Relaxed point defects in KScSe2 (C2/c)

Each is one defect in a periodic cell, named by the atoms that it adds and removes. Nearby atoms may have rearranged, and its site needn't be the most stable one. Unless it was free, the lattice is the bulk crystal's, which may come from another functional.

Sc in place of one Se atom (K16Sc17Se31, charge -1, atomic moments summing to 2.3 μB), relaxed in r2SCAN:
64
Lattice="0 -11.5445 0 -11.545 0 0.1404 3.071 0 -15.3731" pbc="T T T"
Se 2.59 -9.335 -14.622
Se -2.987 -3.565 -14.444
Se -6.144 -6.481 -14.259
K 2.809 -4.418 -14.164
Se 0.513 -1.29 -13.742
K -0.699 -6.197 -13.558
K -6.45 -0.242 -13.619
K -3.712 -9.044 -13.456
Sc -4.735 -4.701 -12.945
Sc 1.25 -10.525 -12.78
Sc -7.727 -7.938 -12.719
Sc -1.834 -2.099 -12.647
Se -6.695 -3.195 -12.003
Se -0.758 -9.249 -11.748
Se -3.464 -6.343 -11.462
Sc 2.301 -1.798 -11.532
Se -3.466 -0.474 -11.451
Se -9.236 -6.305 -11.384
Se -6.177 -9.256 -11.174
Se -0.242 -3.194 -10.915
Sc -5.11 -2.097 -10.268
Sc -8.192 -10.531 -10.155
Sc 0.789 -7.934 -10.199
Sc -2.203 -4.7 -9.975
K -3.223 -9.04 -9.465
K -6.243 -6.199 -9.363
K -0.487 -0.239 -9.307
Se -7.452 -1.29 -9.175
K -9.743 -4.411 -8.756
Se -0.785 -6.473 -8.659
Se -3.962 -3.576 -8.479
Se -9.532 -9.343 -8.308
Se -4.897 -7.907 -6.907
Se -2.16 -10.712 -6.754
Se 0.896 -2.095 -6.791
Se -7.677 -4.971 -6.521
K -8.042 -11.013 -5.851
K 0.574 -8.008 -5.857
K -2.339 -5.24 -5.89
K -5.254 -2.318 -5.783
Sc -0.7 -0.715 -5.352
Sc -3.67 -9.313 -5.141
Sc -6.298 -6.692 -5.147
Sc -9.283 -3.613 -5.08
Se -2.242 -2.226 -3.987
Se -8.045 -8.051 -3.853
Se -5.005 -11.055 -3.785
Se 0.769 -10.804 -3.846
Se 0.765 -5.175 -3.848
Se -5.004 -4.967 -3.775
Se -1.962 -8.046 -3.702
Se -7.769 -2.226 -3.566
Sc -0.73 -3.613 -2.47
Sc -6.333 -9.317 -2.417
Sc -3.707 -6.691 -2.402
Sc -9.308 -0.715 -2.197
K -4.766 -2.31 -1.77
K -1.971 -11.01 -1.703
K -10.58 -8.007 -1.699
K -7.668 -5.242 -1.659
Se -2.336 -4.965 -1.025
Se -7.839 -10.719 -0.798
Se -10.907 -2.096 -0.759
Se -5.106 -7.915 -0.647

Sc in place of one Se atom (K16Sc17Se31, charge +2, atomic moments summing to 0.8 μB), loosely relaxed in r2SCAN:
64
Lattice="0 -11.5445 0 -11.545 0 0.1404 3.071 0 -15.3731" pbc="T T T"
Se 2.581 -9.566 -14.66
Se -3.209 -3.816 -14.597
Se -0.849 -0.404 -14.4
K 1.363 -2.619 -13.975
Sc -7.917 -4.99 -13.863
K -0.748 -6.268 -13.503
K -3.279 -9.527 -13.433
K -6.539 -0.458 -13.428
Sc -4.786 -5.111 -13.063
Sc 0.856 -10.548 -13.019
Sc -7.667 -7.957 -13.004
Sc -2.228 -2.076 -12.972
Se 2.334 -6.23 -11.92
Se -6.53 -3.635 -11.835
Se -0.57 -9.131 -11.455
Se -3.466 -6.571 -11.476
Se -0.648 -3.431 -11.488
Se 2.199 -0.593 -11.536
Se -6.215 -9.29 -11.384
Se -3.666 -0.662 -11.404
Sc 1.041 -7.664 -10.12
Sc -2.077 -4.968 -9.997
Sc -5.12 -2.261 -10.045
Sc -7.807 -10.687 -9.923
K -0.6 -0.617 -9.473
K -3.359 -9.332 -9.42
K -6.302 -6.444 -9.407
K -9.266 -3.492 -9.43
Se -0.38 -6.237 -8.559
Se -3.751 -3.752 -8.507
Se -6.616 -0.915 -8.493
Se -9.034 -9.045 -8.409
Se -4.724 -7.816 -6.822
Se 0.76 -2.228 -6.839
Se -1.958 -10.854 -6.712
Se -7.636 -4.962 -6.733
K 0.651 -8.201 -5.916
K -2.124 -5.176 -5.842
K -5.136 -2.382 -5.796
K -8.024 -11.03 -5.74
Sc -3.51 -9.431 -5.271
Sc -9.306 -3.727 -5.254
Sc -6.282 -6.554 -5.24
Sc -0.66 -0.912 -5.178
Se -4.989 -10.994 -3.858
Se -7.839 -8.061 -3.825
Se -10.685 -5.332 -3.781
Se -1.988 -8.044 -3.725
Se -7.851 -2.321 -3.667
Se -4.841 -5.125 -3.617
Se -10.749 -11.023 -3.495
Se -2.05 -2.358 -3.53
Sc -6.372 -9.499 -2.3
Sc -0.438 -3.895 -2.28
Sc -3.381 -6.631 -2.146
Sc -9.297 -1.009 -2.049
K -2.252 -10.795 -1.785
K -10.597 -8.178 -1.811
K -7.757 -5.243 -1.816
K -5.095 -2.094 -1.806
Se -7.817 -10.958 -0.725
Se -4.917 -8.071 -0.72
Se -1.542 -5.484 -0.533
Se -10.419 -2.803 -0.384

Sc in place of one K atom (K15Sc17Se32, charge +2), relaxed in r2SCAN:
64
Lattice="0 -11.5445 0 -11.545 0 0.1404 3.071 0 -15.3731" pbc="T T T"
Se 2.399 -9.399 -14.494
Se -3.611 -3.443 -14.51
Se -0.699 -0.623 -14.421
Se -6.364 -6.528 -14.295
K 2.262 -3.472 -13.569
K -6.409 -0.598 -13.472
K -3.527 -9.309 -13.432
K -0.504 -6.453 -13.424
Sc 0.847 -10.743 -12.981
Sc -4.933 -4.939 -12.912
Sc -2.172 -2.079 -12.91
Sc -7.781 -7.982 -12.733
Se -3.462 -6.473 -11.475
Se -0.59 -3.535 -11.487
Se 2.251 -0.764 -11.508
Se -0.647 -9.336 -11.427
Se -6.482 -3.534 -11.394
Se -3.629 -0.635 -11.323
Se -9.239 -6.555 -11.176
Se -6.332 -9.411 -11.149
Sc -2.068 -4.966 -9.963
Sc -7.943 -10.851 -9.802
Sc 0.839 -8.027 -9.836
Sc -5.079 -2.116 -9.818
K -0.704 -0.672 -9.578
K -9.3 -3.695 -9.498
K -3.347 -9.149 -9.436
K -6.183 -6.304 -9.381
Se -0.638 -6.492 -8.451
Se -3.598 -3.608 -8.401
Se -6.879 -0.966 -8.116
Se -9.557 -9.822 -8.038
Se 0.894 -2.125 -7.028
Se -2.364 -11.016 -6.889
Se -4.801 -7.823 -6.782
Se -8.048 -5.322 -6.808
Sc -8.842 -0.269 -6.298
K 0.979 -7.695 -5.777
K -2.376 -5.341 -5.837
K -4.783 -1.986 -5.745
Sc -0.765 -0.797 -5.482
Sc -6.41 -6.582 -5.253
Sc -9.287 -3.738 -5.3
Sc -3.545 -9.415 -5.238
Se -10.472 -10.796 -4.327
Se -7.8 -1.838 -4.316
Se -2.086 -2.27 -3.924
Se -4.855 -10.937 -3.659
Se -7.869 -8.014 -3.744
Se -1.964 -8.022 -3.741
Se -5.034 -5.019 -3.743
Se -10.533 -5.068 -3.558
Sc -9.27 -0.655 -2.455
Sc -6.36 -9.423 -2.264
Sc -3.529 -6.549 -2.281
Sc -0.584 -3.592 -2.34
K -2.16 -10.845 -1.673
K -4.738 -2.381 -1.683
K -10.704 -7.979 -1.621
K -7.588 -5.507 -1.528
Se -10.879 -1.824 -0.869
Se -8.014 -10.752 -0.822
Se -2.128 -4.968 -0.824
Se -5.004 -7.904 -0.692

Sc in place of one K atom (K15Sc17Se32, charge +1, atomic moments summing to 0.7 μB), relaxed in r2SCAN:
64
Lattice="0 -11.5445 0 -11.545 0 0.1404 3.071 0 -15.3731" pbc="T T T"
Se 2.377 -9.382 -14.5
Se -3.615 -3.442 -14.511
Se -0.707 -0.621 -14.426
Se -6.362 -6.538 -14.296
K 2.264 -3.497 -13.554
K -6.426 -0.591 -13.459
K -3.536 -9.316 -13.423
K -0.488 -6.475 -13.405
Sc 0.853 -10.751 -12.97
Sc -4.933 -4.946 -12.914
Sc -2.172 -2.077 -12.907
Sc -7.793 -7.986 -12.717
Se -3.462 -6.476 -11.475
Se -0.601 -3.539 -11.481
Se 2.243 -0.8 -11.527
Se -0.661 -9.337 -11.45
Se -6.476 -3.539 -11.402
Se -3.622 -0.633 -11.321
Se -9.239 -6.515 -11.196
Se -6.343 -9.416 -11.147
Sc 0.89 -8.078 -9.854
Sc -2.069 -4.975 -9.95
Sc -7.995 -10.844 -9.783
Sc -5.1 -2.099 -9.81
K -0.678 -0.652 -9.571
K -9.289 -3.671 -9.485
K -3.343 -9.157 -9.443
K -6.187 -6.309 -9.391
Se -0.631 -6.519 -8.477
Se -3.621 -3.622 -8.401
Se -6.869 -0.99 -8.127
Se -9.615 -9.811 -8.003
Se 0.889 -2.134 -7.021
Se -2.371 -11.014 -6.885
Se -4.787 -7.819 -6.78
Se -8.02 -5.308 -6.807
Sc -8.81 -0.235 -6.349
K 0.982 -7.706 -5.794
K -2.349 -5.331 -5.85
K -4.81 -1.977 -5.751
Sc -0.748 -0.792 -5.484
Sc -6.399 -6.574 -5.255
Sc -9.261 -3.709 -5.296
Sc -3.532 -9.41 -5.232
Se -10.531 -10.783 -4.273
Se -7.798 -1.855 -4.256
Se -2.087 -2.279 -3.934
Se -7.855 -8.014 -3.752
Se -1.964 -8.006 -3.731
Se -5.021 -5.016 -3.743
Se -4.828 -10.929 -3.64
Se -10.532 -5.063 -3.569
Sc -9.285 -0.644 -2.473
Sc -6.355 -9.422 -2.26
Sc -3.532 -6.542 -2.27
Sc -0.584 -3.593 -2.344
K -2.078 -10.912 -1.699
K -4.777 -2.349 -1.706
K -10.658 -8.038 -1.64
K -7.609 -5.476 -1.551
Se -10.891 -1.831 -0.86
Se -8.013 -10.739 -0.82
Se -2.139 -4.955 -0.82
Se -5.031 -7.877 -0.685
